Relaxed structures from a DFT study of these cases:
- the reaction Sn* + F* + CH4(g) → Sn(CH3)* + HF(g) at a top Sn atom (originally bonded to 6 F) on SnF4(001)
- the reaction Sn(CH3)* + 3 F* → Sn vacancy + SnF3(CH3)(g) at a top Sn atom (originally bonded to 6 F) on SnF4(001)
- the reaction Sn* + 4 F* → Sn vacancy + SnF4(g) at a top Sn atom (originally bonded to 6 F) on SnF4(001)
- the reaction Sn* + 4 F* + CH4(g) → Sn vacancy + SnF3(CH3)(g) + HF(g) at a top Sn atom (originally bonded to 6 F) on SnF4(001)
- the etch reaction SnF4(s) + CH4(g) → SnF3(CH3)(g) + HF(g) of bulk SnF4 (I4/mmm)
- the reaction Sn* + F* + Al(CH3)3(g) → Sn(CH3)* + AlF(CH3)2(g) at a top Sn atom (originally bonded to 6 F) on SnF4(001)
- the reaction Sn* + 4 F* + Al(CH3)3(g) → Sn vacancy + SnF3(CH3)(g) + AlF(CH3)2(g) at a top Sn atom (originally bonded to 6 F) on SnF4(001)
- a top Sn atom (originally bonded to 6 F) carrying 1 CH3 (the surface has 1 F fewer) on SnF4(001)

They can include metastable forms and reference structures, such as a clean host or a free molecule. Learned potentials proposed many of the starting structures, and made any amorphous part.

A slab (1 C, 119 F, 3 H and 30 Sn atoms), relaxed in r2SCAN+rVV10 with the first 40 atoms held:
153
Lattice="12.8433 0 0 0.0001 12.8432 0 0 0 30" pbc="T T F"
F 6.421 -0.001 6
F 2.568 1.284 6
F 11.558 2.568 6
F 7.705 3.852 6
F 3.853 5.136 6
F 0 6.421 6
F 8.99 7.705 6
F 5.137 8.99 6
F 1.284 10.274 6
F 10.274 11.558 6
Sn 6.421 -0.001 7.871
F 4.495 0.642 7.851
F 10.916 0.641 7.852
Sn 2.568 1.284 7.872
F 0.641 1.926 7.852
F 7.064 1.926 7.851
Sn 11.558 2.568 7.872
F 3.21 3.21 7.852
F 9.632 3.211 7.852
Sn 7.705 3.852 7.872
F 5.779 4.495 7.852
F 12.201 4.494 7.852
Sn 3.852 5.137 7.872
F 1.926 5.779 7.852
F 8.348 5.779 7.852
Sn -0.001 6.421 7.871
F 4.495 7.063 7.851
F 10.916 7.063 7.852
Sn 8.99 7.705 7.872
F 0.642 8.347 7.852
F 7.063 8.348 7.852
Sn 5.137 8.989 7.872
F 3.21 9.632 7.852
F 9.633 9.632 7.852
Sn 1.284 10.274 7.872
F 5.779 10.916 7.852
F 12.201 10.916 7.852
Sn 10.274 11.558 7.872
F 1.927 12.2 7.852
F 8.348 12.2 7.852
F -0.001 -0.001 9.809
F 6.421 0 9.761
F 2.57 1.283 9.762
F 8.98 1.28 9.827
F 5.141 2.557 9.823
F 11.555 2.568 9.761
F 7.705 3.85 9.761
F 1.283 3.852 9.809
F 3.853 5.134 9.761
F 10.274 5.137 9.808
F -0.001 6.421 9.761
F 6.422 6.422 9.808
F 2.569 7.704 9.808
F 8.99 7.708 9.761
F 5.138 8.992 9.761
F 11.56 8.991 9.808
F 1.287 10.274 9.761
F 7.701 10.284 9.826
F 3.864 11.564 9.824
F 10.272 11.559 9.762
Sn 0 0 11.699
F 4.507 0.638 11.736
F 10.917 0.64 11.699
Sn 8.99 1.284 11.716
F 0.631 1.93 11.694
F 7.06 1.916 11.734
Sn 5.137 2.568 11.713
F 3.208 3.209 11.697
F 9.633 3.213 11.7
Sn 1.283 3.852 11.698
F 5.78 4.496 11.695
F 12.201 4.498 11.699
Sn 10.274 5.138 11.698
F 1.924 5.778 11.698
F 8.351 5.787 11.695
Sn 6.421 6.421 11.699
F 4.492 7.054 11.694
F 10.919 7.064 11.697
Sn 2.569 7.704 11.698
F 0.642 8.344 11.698
F 7.063 8.347 11.698
Sn 11.56 8.99 11.698
F 3.212 9.629 11.697
F 9.635 9.634 11.7
Sn 7.707 10.274 11.716
F 5.783 10.926 11.734
F 12.209 10.913 11.697
Sn 3.853 11.558 11.713
F 1.926 12.201 11.696
F 8.338 12.205 11.734
F 0 -0.001 13.59
F 2.518 1.297 13.617
F 9.021 1.301 13.605
F 5.121 2.599 13.601
F 11.57 2.576 13.64
F 1.279 3.859 13.59
F 7.715 3.895 13.621
F 3.845 5.143 13.637
F 10.281 5.141 13.589
F 0 6.421 13.646
F 6.422 6.421 13.59
F 2.562 7.7 13.589
F 9.001 7.7 13.637
F 5.125 8.946 13.622
F 11.564 8.983 13.589
F 7.722 10.244 13.604
F 1.282 10.262 13.635
F 3.822 11.542 13.601
F 10.31 11.551 13.628
F 6.435 12.839 13.796
F 4.449 0.67 15.522
Sn 2.548 1.283 15.508
F 7.086 1.976 15.546
Sn 11.549 2.575 15.528
F 3.172 3.216 15.545
F 9.639 3.246 15.546
Sn 7.706 3.875 15.512
Sn 3.846 5.126 15.526
Sn 0 6.421 15.534
Sn 8.998 7.715 15.525
F 7.069 8.339 15.548
Sn 5.138 8.967 15.513
Sn 1.296 10.266 15.524
F 5.746 10.87 15.545
Sn 10.298 11.558 15.519
F 1.917 12.197 15.549
F 10.927 0.646 15.556
F 0.626 1.922 15.579
F 5.777 4.507 15.554
F 12.219 4.49 15.564
F 1.931 5.796 15.563
F 8.347 5.796 15.567
F 4.496 7.045 15.571
F 10.914 7.047 15.565
F 0.626 8.351 15.564
F 3.205 9.592 15.553
F 9.67 9.625 15.552
F 12.22 10.918 15.56
F 8.397 12.172 15.569
Sn 6.42 0 15.689
F 2.578 1.272 17.389
F 11.523 2.571 17.403
F 7.709 3.862 17.393
F 3.85 5.101 17.4
F -0.001 6.421 17.408
F 8.99 7.733 17.4
F 5.148 8.979 17.394
F 1.312 10.275 17.399
F 10.305 11.556 17.399
C 6.416 12.842 17.787
H 5.421 0.292 18.116
H 7.165 0.713 18.119
H 6.658 11.834 18.116

A slab (1 C, 119 F, 3 H and 30 Sn atoms), relaxed in r2SCAN+rVV10 with the first 40 atoms held:
153
Lattice="12.8433 0 0 0.0001 12.8432 0 0 0 30" pbc="T T F"
F 6.421 -0.001 6
F 2.568 1.284 6
F 11.558 2.568 6
F 7.705 3.852 6
F 3.853 5.136 6
F 0 6.421 6
F 8.99 7.705 6
F 5.137 8.99 6
F 1.284 10.274 6
F 10.274 11.558 6
Sn 6.421 -0.001 7.871
F 4.495 0.642 7.851
F 10.916 0.641 7.852
Sn 2.568 1.284 7.872
F 0.641 1.926 7.852
F 7.064 1.926 7.851
Sn 11.558 2.568 7.872
F 3.21 3.21 7.852
F 9.632 3.211 7.852
Sn 7.705 3.852 7.872
F 5.779 4.495 7.852
F 12.201 4.494 7.852
Sn 3.852 5.137 7.872
F 1.926 5.779 7.852
F 8.348 5.779 7.852
Sn -0.001 6.421 7.871
F 4.495 7.063 7.851
F 10.916 7.063 7.852
Sn 8.99 7.705 7.872
F 0.642 8.347 7.852
F 7.063 8.348 7.852
Sn 5.137 8.989 7.872
F 3.21 9.632 7.852
F 9.633 9.632 7.852
Sn 1.284 10.274 7.872
F 5.779 10.916 7.852
F 12.201 10.916 7.852
Sn 10.274 11.558 7.872
F 1.927 12.2 7.852
F 8.348 12.2 7.852
F -0.001 -0.001 9.808
F 6.421 -0.001 9.761
F 2.57 1.283 9.762
F 8.979 1.28 9.827
F 5.141 2.557 9.824
F 11.555 2.568 9.761
F 1.283 3.852 9.808
F 7.705 3.85 9.761
F 3.853 5.133 9.761
F 10.274 5.138 9.809
F -0.001 6.421 9.761
F 6.422 6.421 9.809
F 2.569 7.703 9.809
F 8.99 7.708 9.761
F 5.138 8.992 9.761
F 11.56 8.99 9.809
F 1.287 10.274 9.761
F 7.701 10.284 9.825
F 3.863 11.563 9.823
F 10.272 11.559 9.761
Sn -0.001 0 11.698
F 4.506 0.637 11.735
F 10.917 0.64 11.698
Sn 8.989 1.285 11.716
F 0.631 1.929 11.694
F 7.06 1.916 11.735
Sn 5.136 2.568 11.714
F 3.208 3.21 11.698
F 9.632 3.213 11.699
Sn 1.282 3.852 11.698
F 5.781 4.495 11.698
F 12.201 4.498 11.699
Sn 10.274 5.138 11.699
F 1.923 5.778 11.699
F 8.351 5.787 11.696
Sn 6.421 6.421 11.699
F 4.492 7.053 11.694
F 10.919 7.063 11.699
Sn 2.569 7.704 11.699
F 0.642 8.344 11.698
F 7.063 8.347 11.697
Sn 11.56 8.99 11.699
F 3.212 9.628 11.697
F 9.636 9.634 11.699
Sn 7.707 10.274 11.715
F 5.783 10.926 11.734
F 12.209 10.914 11.696
Sn 3.853 11.558 11.712
F 1.925 12.201 11.697
F 8.337 12.205 11.734
F -0.001 0 13.589
F 2.522 1.295 13.615
F 9.02 1.3 13.605
F 5.12 2.599 13.602
F 11.563 2.578 13.638
F 1.28 3.859 13.589
F 7.717 3.89 13.625
F 3.844 5.146 13.638
F 10.281 5.141 13.59
F 0.001 6.421 13.647
F 6.422 6.421 13.59
F 2.562 7.7 13.59
F 9.001 7.703 13.636
F 5.125 8.942 13.619
F 11.564 8.984 13.59
F 7.721 10.244 13.603
F 1.281 10.262 13.635
F 3.822 11.541 13.6
F 10.311 11.549 13.626
F 6.432 0.004 13.797
F 4.442 0.652 15.53
Sn 2.547 1.284 15.506
Sn 11.549 2.575 15.526
F 3.184 3.213 15.544
Sn 7.706 3.875 15.515
Sn 3.846 5.127 15.526
Sn 0 6.421 15.535
Sn 8.997 7.716 15.525
F 7.066 8.332 15.55
Sn 5.138 8.969 15.51
F 3.208 9.602 15.55
Sn 1.295 10.267 15.524
F 5.759 10.867 15.534
Sn 10.297 11.558 15.517
F 1.908 12.2 15.547
F 10.933 0.644 15.553
F 0.628 1.932 15.567
F 7.077 1.979 15.558
F 9.635 3.235 15.554
F 5.779 4.515 15.551
F 12.209 4.494 15.564
F 1.928 5.787 15.566
F 8.356 5.794 15.562
F 4.49 7.049 15.575
F 10.916 7.057 15.563
F 0.636 8.348 15.566
F 9.662 9.628 15.555
F 12.217 10.909 15.562
F 8.398 12.178 15.563
Sn 6.42 -0.001 15.69
F 2.568 1.282 17.387
F 11.532 2.567 17.401
F 7.707 3.874 17.396
F 3.853 5.099 17.401
F 12.841 6.42 17.408
F 8.988 7.73 17.4
F 5.148 8.99 17.391
F 1.316 10.277 17.398
F 10.3 11.562 17.398
C 6.417 0.01 17.787
H 7.366 0.43 18.113
H 5.58 0.624 18.114
H 6.306 11.824 18.124

A slab (1 C, 119 F, 3 H and 30 Sn atoms), relaxed in r2SCAN+rVV10 with the first 40 atoms held:
153
Lattice="12.8433 0 0 0.0001 12.8432 0 0 0 30" pbc="T T F"
F 6.421 -0.001 6
F 2.568 1.284 6
F 11.558 2.568 6
F 7.705 3.852 6
F 3.853 5.136 6
F 0 6.421 6
F 8.99 7.705 6
F 5.137 8.99 6
F 1.284 10.274 6
F 10.274 11.558 6
Sn 6.421 -0.001 7.871
F 4.495 0.642 7.851
F 10.916 0.641 7.852
Sn 2.568 1.284 7.872
F 0.641 1.926 7.852
F 7.064 1.926 7.851
Sn 11.558 2.568 7.872
F 3.21 3.21 7.852
F 9.632 3.211 7.852
Sn 7.705 3.852 7.872
F 5.779 4.495 7.852
F 12.201 4.494 7.852
Sn 3.852 5.137 7.872
F 1.926 5.779 7.852
F 8.348 5.779 7.852
Sn -0.001 6.421 7.871
F 4.495 7.063 7.851
F 10.916 7.063 7.852
Sn 8.99 7.705 7.872
F 0.642 8.347 7.852
F 7.063 8.348 7.852
Sn 5.137 8.989 7.872
F 3.21 9.632 7.852
F 9.633 9.632 7.852
Sn 1.284 10.274 7.872
F 5.779 10.916 7.852
F 12.201 10.916 7.852
Sn 10.274 11.558 7.872
F 1.927 12.2 7.852
F 8.348 12.2 7.852
F -0.001 0 9.809
F 6.421 -0.001 9.761
F 2.57 1.283 9.762
F 8.979 1.28 9.827
F 5.141 2.557 9.827
F 11.555 2.568 9.761
F 7.705 3.85 9.761
F 1.283 3.852 9.809
F 3.852 5.134 9.761
F 10.274 5.138 9.81
F -0.001 6.421 9.761
F 6.422 6.421 9.809
F 2.568 7.704 9.809
F 8.99 7.709 9.761
F 5.138 8.992 9.761
F 11.56 8.99 9.809
F 1.287 10.274 9.761
F 7.7 10.285 9.824
F 3.864 11.563 9.824
F 10.272 11.559 9.761
Sn -0.001 0 11.699
F 4.505 0.638 11.736
F 10.917 0.641 11.698
Sn 8.989 1.285 11.716
F 0.632 1.929 11.695
F 7.06 1.917 11.735
Sn 5.136 2.568 11.716
F 3.208 3.21 11.7
F 9.631 3.214 11.7
Sn 1.282 3.852 11.699
F 5.781 4.495 11.699
F 12.2 4.498 11.699
Sn 10.274 5.138 11.7
F 1.924 5.779 11.699
F 8.35 5.787 11.697
Sn 6.421 6.421 11.699
F 4.492 7.053 11.694
F 10.919 7.064 11.699
Sn 2.569 7.704 11.699
F 0.642 8.344 11.699
F 7.063 8.347 11.697
Sn 11.56 8.99 11.699
F 3.211 9.629 11.697
F 9.635 9.634 11.698
Sn 7.707 10.274 11.714
F 5.783 10.927 11.736
F 12.21 10.914 11.695
Sn 3.852 11.558 11.714
F 1.925 12.202 11.696
F 8.337 12.205 11.735
F -0.001 0 13.59
F 2.525 1.294 13.622
F 9.02 1.3 13.605
F 5.12 2.599 13.605
F 11.564 2.579 13.638
F 1.28 3.859 13.59
F 7.714 3.891 13.628
F 3.846 5.147 13.639
F 10.281 5.142 13.591
F 6.421 6.421 13.59
F 12.842 6.421 13.646
F 2.562 7.701 13.59
F 9 7.703 13.637
F 5.124 8.941 13.618
F 11.563 8.984 13.59
F 7.722 10.243 13.602
F 1.278 10.267 13.637
F 3.821 11.541 13.602
F 10.316 11.548 13.623
F 6.425 0.01 13.798
F 4.438 0.643 15.545
Sn 2.546 1.284 15.512
Sn 11.548 2.576 15.526
F 3.193 3.211 15.547
Sn 7.705 3.876 15.519
Sn 3.845 5.128 15.528
Sn -0.001 6.422 15.535
Sn 8.997 7.717 15.526
Sn 5.137 8.97 15.509
F 3.211 9.615 15.548
Sn 1.294 10.268 15.525
F 5.77 10.864 15.529
Sn 10.296 11.559 15.514
F 8.399 12.186 15.549
F 10.943 0.641 15.551
F 0.631 1.943 15.568
F 7.073 1.982 15.564
F 9.632 3.23 15.552
F 5.781 4.524 15.558
F 12.199 4.498 15.566
F 1.923 5.777 15.563
F 8.365 5.792 15.563
F 4.478 7.055 15.577
F 10.919 7.067 15.565
F 0.646 8.345 15.562
F 7.061 8.321 15.551
F 9.653 9.632 15.553
F 12.211 10.9 15.568
F 1.895 12.204 15.556
Sn 6.42 -0.001 15.691
F 2.561 1.288 17.393
F 11.529 2.567 17.401
F 7.707 3.879 17.399
F 3.849 5.104 17.402
F 0 6.423 17.408
F 8.987 7.735 17.4
F 5.146 8.996 17.39
F 1.313 10.271 17.4
F 10.288 11.569 17.395
C 6.417 0.007 17.788
H 7.432 0.219 18.118
H 5.727 0.782 18.113
H 6.092 11.868 18.124

A molecule (1 C, 3 F, 3 H and 1 Sn atoms), relaxed in r2SCAN+rVV10:
8
pbc="F F F"
Sn -0.112 0.287 0.832
F -1.926 0.356 1.406
F 0.749 -0.77 2.16
F 0.538 2.047 1.153
C 0.155 -0.397 -1.147
H -0.562 0.113 -1.785
H 1.172 -0.166 -1.455
H -0.014 -1.47 -1.165
